Relaxed structures: Pmc21 InGaN2(100) [wurtzite (11-20)] on Pnma LaYO3(110)

2 cells of InGaN2(100) on 1 of LaYO3(110), with [010] along [001]; the film is strained by +0.3% and −4.2% in the plane and +1.6% along its normal. The learned potential PET-MAD placed the film on the substrate, for up to three pairs of terminations. DFT then relaxed up to 6 Å on each side of the interface, with the rest of the substrate held and the rest of the film rigid, and the same atoms of each slab alone.

The interface (28 Ga, 28 In, 16 La, 56 N, 48 O and 16 Y atoms), relaxed in r2SCAN+rVV10:
192
Lattice="5.8676 0 0 0 10.437 0 0 0 56" pbc="T T F"
La 0.001 0.406 6.512
O 0.98 8.805 6.835
O 3.73 0.076 6.918
O 5.114 2.582 7.197
Y 3.115 2.029 7.89
Y 0.057 7.206 7.927
O 1.216 0.8 8.439
La 2.731 9.196 8.67
O 2.197 3.803 8.778
O 4.95 5.612 9.09
La 0.004 3.44 9.243
O 1.75 7.033 9.151
O 5.052 8.65 9.259
O 4.035 1.315 9.677
Y 2.986 5.399 10.141
Y 5.862 0.146 10.306
O 1.8 9.455 10.862
O 0.74 2.078 11.214
La 0.102 7.219 11.268
O 4.045 3.841 11.435
O 1.202 5.166 11.571
La 3.013 1.761 11.758
O 3.699 6.891 11.779
O 4.741 10.002 12.096
Y 0 3.62 12.713
Y 2.934 8.839 12.713
O 1.126 7.676 13.329
O 2.17 0.339 13.652
La 2.841 5.522 13.702
O 4.741 2.061 13.883
O 1.808 3.412 14.012
O 5.104 5.134 14.243
La 5.774 10.388 14.193
O 4.06 8.234 14.566
Y 2.934 1.853 15.182
Y 0 7.071 15.182
O 1.808 5.908 15.799
O 0.764 9.008 16.122
La 0.093 3.754 16.172
O 4.06 0.294 16.353
O 1.126 1.644 16.482
O 3.697 3.366 16.713
La 3.027 8.621 16.663
O 4.741 6.466 17.036
Y 0 0.085 17.652
Y 2.934 5.303 17.652
O 1.126 4.141 18.269
La 2.841 1.986 18.642
O 2.17 7.24 18.591
O 4.741 8.963 18.823
O 1.808 10.313 18.952
La 5.774 6.853 19.133
O 5.104 1.599 19.183
O 4.06 4.698 19.505
Y 0 3.536 20.122
Y 2.934 8.754 20.122
O 1.726 2.258 20.682
La 0.135 0.23 21.126
O 0.787 5.467 21.159
O 4.171 7.244 21.291
O 1.164 8.613 21.501
O 3.721 10.279 21.547
La 3.069 5.194 21.739
O 4.778 2.985 21.968
Y 3.002 1.789 22.376
Y 0.058 7.028 22.727
O 1.254 0.613 23.349
O 2.179 3.506 23.498
La 2.874 9.116 23.537
O 2.061 6.858 23.737
O 4.716 5.409 23.754
La 5.825 3.41 24.024
O 4.179 1.014 24.169
O 4.985 8.446 24.21
Y 5.827 10.25 25.154
Y 3.296 6.06 25.308
La 2.588 1.972 25.621
O 2.155 9.916 25.899
O 0.252 1.971 26.025
O 2.357 4.387 26.161
N 5.063 4.959 27.34
N 3.333 7.444 27.274
N 4.997 10.076 27.329
Ga 3.212 9.358 27.394
Ga 5.229 1.532 27.645
N 3.53 2.301 27.708
Ga 3.35 4.176 27.739
Ga 4.974 6.729 27.849
In 0.307 4.187 29.019
In 2.272 6.868 29.092
In 0.217 9.47 29.057
N 2.353 9.793 29.147
In 2.363 1.505 29.234
N 0.194 7.335 29.244
N 0.3 2.039 29.251
N 2.357 4.734 29.285
N 5.114 4.843 30.805
N 3.375 7.454 30.83
N 5.073 10.082 30.836
Ga 5.19 1.564 30.891
N 3.412 2.263 30.9
Ga 3.304 4.179 30.892
Ga 5.163 6.755 30.913
Ga 3.287 9.365 30.856
In 2.318 1.581 32.556
N 0.214 2.05 32.554
In 0.287 4.199 32.553
N 2.389 4.654 32.554
In 2.318 6.8 32.556
N 0.214 7.268 32.554
In 0.287 9.417 32.553
N 2.389 9.872 32.554
Ga 5.184 1.567 34.251
N 3.39 2.258 34.253
Ga 3.293 4.169 34.251
N 5.084 4.87 34.251
Ga 5.184 6.786 34.251
N 3.39 7.476 34.253
Ga 3.293 9.388 34.251
N 5.084 10.088 34.251
N 0.214 2.05 35.949
In 0.287 4.199 35.948
N 2.389 4.654 35.948
N 0.214 7.268 35.949
In 0.287 9.417 35.948
N 2.389 9.872 35.948
In 2.318 1.581 35.95
In 2.318 6.8 35.95
Ga 5.184 1.567 37.646
N 3.39 2.258 37.647
Ga 3.293 4.169 37.646
N 5.084 4.87 37.645
Ga 5.184 6.786 37.646
N 3.39 7.476 37.647
Ga 3.293 9.388 37.646
N 5.084 10.088 37.645
In 2.318 1.581 39.345
N 0.214 2.05 39.343
In 0.287 4.199 39.342
N 2.389 4.654 39.343
In 2.318 6.8 39.345
N 0.214 7.268 39.343
In 0.287 9.417 39.342
N 2.389 9.872 39.343
Ga 5.184 1.567 41.04
N 3.39 2.258 41.042
Ga 3.293 4.169 41.04
N 5.084 4.87 41.04
Ga 5.184 6.786 41.04
N 3.39 7.476 41.042
Ga 3.293 9.388 41.04
N 5.084 10.088 41.04
In 2.318 1.581 42.739
N 0.214 2.05 42.738
In 0.287 4.199 42.737
N 2.389 4.654 42.737
In 2.318 6.8 42.739
N 0.214 7.268 42.738
In 0.287 9.417 42.737
N 2.389 9.872 42.737
Ga 5.184 1.567 44.435
N 3.39 2.258 44.436
Ga 3.293 4.169 44.435
N 5.084 4.87 44.434
Ga 5.184 6.786 44.435
N 3.39 7.476 44.436
Ga 3.293 9.388 44.435
N 5.084 10.088 44.434
In 2.324 1.587 46.129
N 0.218 2.047 46.118
In 0.286 4.199 46.124
N 2.391 4.655 46.117
In 2.324 6.806 46.129
N 0.218 7.265 46.118
In 0.286 9.417 46.124
N 2.391 9.874 46.117
Ga 5.205 1.575 47.838
N 3.41 2.268 47.845
Ga 3.274 4.184 47.836
N 5.068 4.879 47.843
Ga 5.205 6.794 47.838
N 3.41 7.487 47.845
Ga 3.274 9.402 47.836
N 5.068 10.097 47.843
In 2.236 1.506 49.421
In 0.377 4.114 49.416
In 2.236 6.725 49.421
In 0.377 9.333 49.416
N 0.208 2.045 49.504
N 2.403 4.658 49.498
N 0.208 7.263 49.504
N 2.403 9.876 49.498

The strained slab of Pmc21 InGaN2(100) [wurtzite (11-20)] alone (28 Ga, 28 In and 56 N atoms), relaxed in r2SCAN+rVV10:
112
Lattice="5.8676 0 0 0 10.437 0 0 0 35.84" pbc="T T F"
N 3.328 2.304 6.868
N 5.123 4.913 6.867
N 3.328 7.522 6.868
N 5.123 10.132 6.867
Ga 4.946 1.483 7.213
Ga 3.506 4.092 7.212
Ga 4.946 6.701 7.213
Ga 3.506 9.311 7.212
In 2.27 1.613 8.565
In 0.314 4.223 8.564
In 2.27 6.832 8.565
In 0.314 9.441 8.564
N 0.19 2.083 8.678
N 2.394 4.692 8.678
N 0.19 7.301 8.678
N 2.394 9.91 8.678
N 3.358 2.258 10.313
N 5.094 4.869 10.311
N 3.358 7.476 10.313
N 5.094 10.087 10.311
Ga 5.152 1.567 10.362
Ga 3.301 4.175 10.361
Ga 5.152 6.786 10.362
Ga 3.301 9.393 10.361
In 2.309 1.593 12.026
N 0.204 2.062 12.025
In 0.278 4.211 12.024
N 2.38 4.666 12.024
In 2.309 6.812 12.026
N 0.204 7.28 12.025
In 0.278 9.429 12.024
N 2.38 9.884 12.024
Ga 5.175 1.579 13.722
N 3.381 2.27 13.723
Ga 3.284 4.181 13.721
N 5.075 4.882 13.721
Ga 5.175 6.798 13.722
N 3.381 7.488 13.723
Ga 3.284 9.4 13.721
N 5.075 10.101 13.721
In 2.309 1.593 15.42
N 0.204 2.062 15.419
In 0.278 4.211 15.418
N 2.38 4.666 15.418
In 2.309 6.812 15.42
N 0.204 7.28 15.419
In 0.278 9.429 15.418
N 2.38 9.884 15.418
Ga 5.175 1.579 17.116
N 3.381 2.27 17.117
Ga 3.284 4.181 17.116
N 5.075 4.882 17.116
Ga 5.175 6.798 17.116
N 3.381 7.488 17.117
Ga 3.284 9.4 17.116
N 5.075 10.101 17.116
In 2.309 1.593 18.815
N 0.204 2.062 18.814
In 0.278 4.211 18.813
N 2.38 4.666 18.813
In 2.309 6.812 18.815
N 0.204 7.28 18.814
In 0.278 9.429 18.813
N 2.38 9.884 18.813
Ga 5.175 1.579 20.51
N 3.381 2.27 20.512
Ga 3.284 4.181 20.51
N 5.075 4.882 20.51
Ga 5.175 6.798 20.51
N 3.381 7.488 20.512
Ga 3.284 9.4 20.51
N 5.075 10.101 20.51
In 2.309 1.593 22.209
N 0.204 2.062 22.208
In 0.278 4.211 22.207
N 2.38 4.666 22.207
In 2.309 6.812 22.209
N 0.204 7.28 22.208
In 0.278 9.429 22.207
N 2.38 9.884 22.207
Ga 5.175 1.579 23.905
N 3.381 2.27 23.906
Ga 3.284 4.181 23.905
N 5.075 4.882 23.904
Ga 5.175 6.798 23.905
N 3.381 7.488 23.906
Ga 3.284 9.4 23.905
N 5.075 10.101 23.904
In 2.315 1.599 25.599
N 0.209 2.059 25.588
In 0.277 4.211 25.594
N 2.382 4.667 25.587
In 2.315 6.818 25.599
N 0.209 7.277 25.588
In 0.277 9.429 25.594
N 2.382 9.886 25.587
Ga 5.195 1.587 27.308
N 3.401 2.28 27.315
Ga 3.265 4.196 27.306
N 5.058 4.891 27.313
Ga 5.195 6.806 27.308
N 3.401 7.499 27.315
Ga 3.265 9.414 27.306
N 5.058 10.109 27.313
In 2.227 1.519 28.892
In 0.368 4.126 28.886
In 2.227 6.737 28.892
In 0.368 9.345 28.886
N 0.199 2.057 28.974
N 2.394 4.67 28.968
N 0.199 7.275 28.974
N 2.394 9.888 28.968

The interface (28 Ga, 28 In, 16 La, 56 N, 48 O and 16 Y atoms), relaxed in r2SCAN+rVV10:
192
Lattice="5.8676 0 0 0 10.437 0 0 0 57.6" pbc="T T F"
La 0.001 0.406 7.147
O 0.98 8.805 7.47
O 3.73 0.076 7.553
O 5.114 2.582 7.832
Y 3.115 2.029 8.525
Y 0.057 7.206 8.562
O 1.216 0.8 9.074
La 2.731 9.196 9.305
O 2.197 3.803 9.413
O 4.95 5.612 9.725
O 1.75 7.033 9.786
La 0.004 3.44 9.878
O 5.052 8.65 9.895
O 4.035 1.315 10.311
Y 2.986 5.399 10.776
Y 5.862 0.146 10.941
O 1.8 9.455 11.497
O 0.74 2.078 11.849
La 0.102 7.219 11.903
O 4.045 3.841 12.07
O 1.202 5.166 12.206
La 3.013 1.761 12.393
O 3.699 6.891 12.414
O 4.741 10.002 12.731
Y 0 3.62 13.348
Y 2.934 8.839 13.348
O 1.126 7.676 13.964
O 2.17 0.339 14.287
La 2.841 5.522 14.337
O 4.741 2.061 14.518
O 1.808 3.412 14.647
La 5.774 10.388 14.828
O 5.104 5.134 14.878
O 4.06 8.234 15.201
Y 2.934 1.853 15.817
Y 0 7.071 15.817
O 1.808 5.908 16.434
La 0.093 3.754 16.807
O 0.764 9.008 16.756
O 4.06 0.294 16.988
O 1.126 1.644 17.117
O 3.697 3.366 17.348
La 3.027 8.621 17.298
O 4.741 6.466 17.671
Y 0 0.085 18.287
Y 2.934 5.303 18.287
O 1.126 4.141 18.904
O 2.17 7.24 19.226
La 2.841 1.986 19.276
O 4.741 8.963 19.458
O 1.808 10.313 19.587
O 5.104 1.599 19.818
La 5.774 6.853 19.768
O 4.06 4.698 20.14
Y 0 3.536 20.757
Y 2.934 8.754 20.757
O 1.699 2.234 21.33
La 0.122 0.207 21.73
O 0.808 5.47 21.769
O 4.175 7.266 21.954
O 1.151 8.577 22.088
O 3.72 10.292 22.167
La 3.096 5.179 22.383
O 4.67 2.989 22.577
Y 2.921 1.767 23.056
Y 0.121 6.998 23.339
O 1.233 0.418 23.96
La 2.947 9.108 24.131
O 2.023 3.377 24.233
O 4.751 5.434 24.247
O 2.102 6.836 24.405
La 5.652 3.326 24.704
O 4.211 0.933 24.824
O 4.952 8.218 25.09
Y 3.551 6.252 25.88
Y 0.087 10.121 25.859
La 2.718 1.941 26.351
O 3.613 4.181 26.423
O 2.301 9.787 26.422
O 0.406 1.83 26.541
N 3.543 7.111 28.215
In 3.415 9.27 28.181
N 5.563 9.723 28.285
N 0.038 4.716 28.428
In 5.634 1.453 28.508
In 3.878 4.157 28.492
In 5.654 6.789 28.456
N 3.624 2.032 28.568
Ga 2.723 6.729 30.012
N 0.943 7.464 30.042
Ga 0.685 9.36 30.003
N 2.495 10.022 29.963
Ga 2.687 1.498 30.119
N 0.913 2.228 30.075
Ga 0.861 4.161 30.056
N 2.651 4.829 30.068
In 5.706 6.763 31.744
N 3.6 7.226 31.728
In 3.606 9.372 31.686
N 5.723 9.82 31.744
In 5.689 1.534 31.765
N 3.593 1.993 31.792
In 3.695 4.146 31.768
N 5.794 4.619 31.767
Ga 2.693 1.515 33.439
N 0.899 2.206 33.44
Ga 0.802 4.117 33.438
N 2.593 4.818 33.438
Ga 2.693 6.734 33.439
N 0.899 7.424 33.44
Ga 0.802 9.336 33.438
N 2.593 10.036 33.438
In 5.695 1.529 35.137
N 3.591 1.998 35.136
In 3.664 4.146 35.135
N 5.766 4.601 35.135
In 5.695 6.747 35.137
N 3.591 7.216 35.136
In 3.664 9.365 35.135
N 5.766 9.82 35.135
Ga 2.693 1.515 36.833
N 0.899 2.206 36.834
Ga 0.802 4.117 36.833
N 2.593 4.818 36.833
Ga 2.693 6.734 36.833
N 0.899 7.424 36.834
Ga 0.802 9.336 36.833
N 2.593 10.036 36.833
In 5.695 1.529 38.532
N 3.591 1.998 38.531
In 3.664 4.146 38.53
N 5.766 4.601 38.53
In 5.695 6.747 38.532
N 3.591 7.216 38.531
In 3.664 9.365 38.53
N 5.766 9.82 38.53
Ga 2.693 1.515 40.227
N 0.899 2.206 40.229
Ga 0.802 4.117 40.227
N 2.593 4.818 40.227
Ga 2.693 6.734 40.227
N 0.899 7.424 40.229
Ga 0.802 9.336 40.227
N 2.593 10.036 40.227
In 5.695 1.529 41.926
N 3.591 1.998 41.925
In 3.664 4.146 41.924
N 5.766 4.601 41.924
In 5.695 6.747 41.926
N 3.591 7.216 41.925
In 3.664 9.365 41.924
N 5.766 9.82 41.924
Ga 2.693 1.515 43.622
N 0.899 2.206 43.623
Ga 0.802 4.117 43.622
N 2.593 4.818 43.622
Ga 2.693 6.734 43.622
N 0.899 7.424 43.623
Ga 0.802 9.336 43.622
N 2.593 10.036 43.622
In 5.695 1.529 45.321
N 3.591 1.998 45.319
In 3.664 4.146 45.319
N 5.766 4.601 45.319
In 5.695 6.747 45.321
N 3.591 7.216 45.319
In 3.664 9.365 45.319
N 5.766 9.82 45.319
Ga 2.672 1.507 46.98
N 0.877 2.199 47.035
Ga 0.817 4.116 46.98
N 2.613 4.808 47.034
Ga 2.672 6.726 46.98
N 0.877 7.418 47.035
Ga 0.817 9.334 46.98
N 2.613 10.027 47.034
N 3.575 2.021 48.67
N 5.781 4.631 48.669
N 3.575 7.239 48.67
N 5.781 9.849 48.669
In 5.657 1.555 48.78
In 3.701 4.164 48.778
In 5.657 6.773 48.78
In 3.701 9.383 48.778
Ga 2.465 1.434 50.132
Ga 1.026 4.044 50.13
Ga 2.465 6.652 50.132
Ga 1.026 9.263 50.13
N 0.845 2.256 50.479
N 2.645 4.862 50.477
N 0.845 7.474 50.479
N 2.645 10.081 50.477

The strained slab of Pmc21 InGaN2(100) [wurtzite (11-20)] alone (28 Ga, 28 In and 56 N atoms), relaxed in r2SCAN+rVV10:
112
Lattice="5.8676 0 0 0 10.437 0 0 0 35.84" pbc="T T F"
In 5.616 1.465 6.93
N 3.584 1.995 6.878
In 3.722 4.074 6.93
N 5.754 4.604 6.878
In 5.616 6.684 6.93
N 3.584 7.214 6.878
In 3.722 9.293 6.93
N 5.754 9.823 6.878
Ga 2.701 1.525 8.535
N 0.909 2.22 8.521
Ga 0.769 4.134 8.534
N 2.561 4.83 8.521
Ga 2.701 6.744 8.535
N 0.909 7.439 8.521
Ga 0.769 9.353 8.534
N 2.561 10.048 8.521
In 5.691 1.542 10.236
In 3.647 4.153 10.236
In 5.691 6.76 10.236
In 3.647 9.371 10.236
N 3.584 2.001 10.257
N 5.754 4.609 10.257
N 3.584 7.22 10.257
N 5.754 9.828 10.257
Ga 2.68 1.518 11.933
N 0.887 2.209 11.934
Ga 0.79 4.12 11.933
N 2.581 4.821 11.933
Ga 2.68 6.737 11.933
N 0.887 7.427 11.934
Ga 0.79 9.339 11.933
N 2.581 10.04 11.933
In 5.682 1.532 13.632
N 3.578 2.001 13.631
In 3.652 4.15 13.63
N 5.754 4.604 13.63
In 5.682 6.75 13.632
N 3.578 7.219 13.631
In 3.652 9.368 13.63
N 5.754 9.823 13.63
Ga 2.68 1.518 15.328
N 0.887 2.209 15.329
Ga 0.79 4.12 15.328
N 2.581 4.821 15.327
Ga 2.68 6.737 15.328
N 0.887 7.427 15.329
Ga 0.79 9.339 15.328
N 2.581 10.04 15.327
In 5.682 1.532 17.026
N 3.578 2.001 17.025
In 3.652 4.15 17.024
N 5.754 4.604 17.024
In 5.682 6.75 17.026
N 3.578 7.219 17.025
In 3.652 9.368 17.024
N 5.754 9.823 17.024
Ga 2.68 1.518 18.722
N 0.887 2.209 18.723
Ga 0.79 4.12 18.722
N 2.581 4.821 18.722
Ga 2.68 6.737 18.722
N 0.887 7.427 18.723
Ga 0.79 9.339 18.722
N 2.581 10.04 18.722
In 5.682 1.532 20.421
N 3.578 2.001 20.42
In 3.652 4.15 20.419
N 5.754 4.604 20.419
In 5.682 6.75 20.421
N 3.578 7.219 20.42
In 3.652 9.368 20.419
N 5.754 9.823 20.419
Ga 2.68 1.518 22.117
N 0.887 2.209 22.118
Ga 0.79 4.12 22.117
N 2.581 4.821 22.116
Ga 2.68 6.737 22.117
N 0.887 7.427 22.118
Ga 0.79 9.339 22.117
N 2.581 10.04 22.116
In 5.682 1.532 23.815
N 3.578 2.001 23.814
In 3.652 4.15 23.813
N 5.754 4.604 23.813
In 5.682 6.75 23.815
N 3.578 7.219 23.814
In 3.652 9.368 23.813
N 5.754 9.823 23.813
Ga 2.66 1.51 25.474
N 0.865 2.202 25.53
Ga 0.805 4.119 25.474
N 2.6 4.811 25.529
Ga 2.66 6.729 25.474
N 0.865 7.421 25.53
Ga 0.805 9.337 25.474
N 2.6 10.03 25.529
N 3.563 2.024 27.165
N 5.768 4.634 27.164
N 3.563 7.242 27.165
N 5.768 9.852 27.164
In 5.645 1.558 27.274
In 3.689 4.167 27.273
In 5.645 6.776 27.274
In 3.689 9.386 27.273
Ga 2.452 1.437 28.627
Ga 1.013 4.048 28.625
Ga 2.452 6.655 28.627
Ga 1.013 9.266 28.625
N 0.833 2.259 28.974
N 2.632 4.866 28.972
N 0.833 7.477 28.974
N 2.632 10.084 28.972
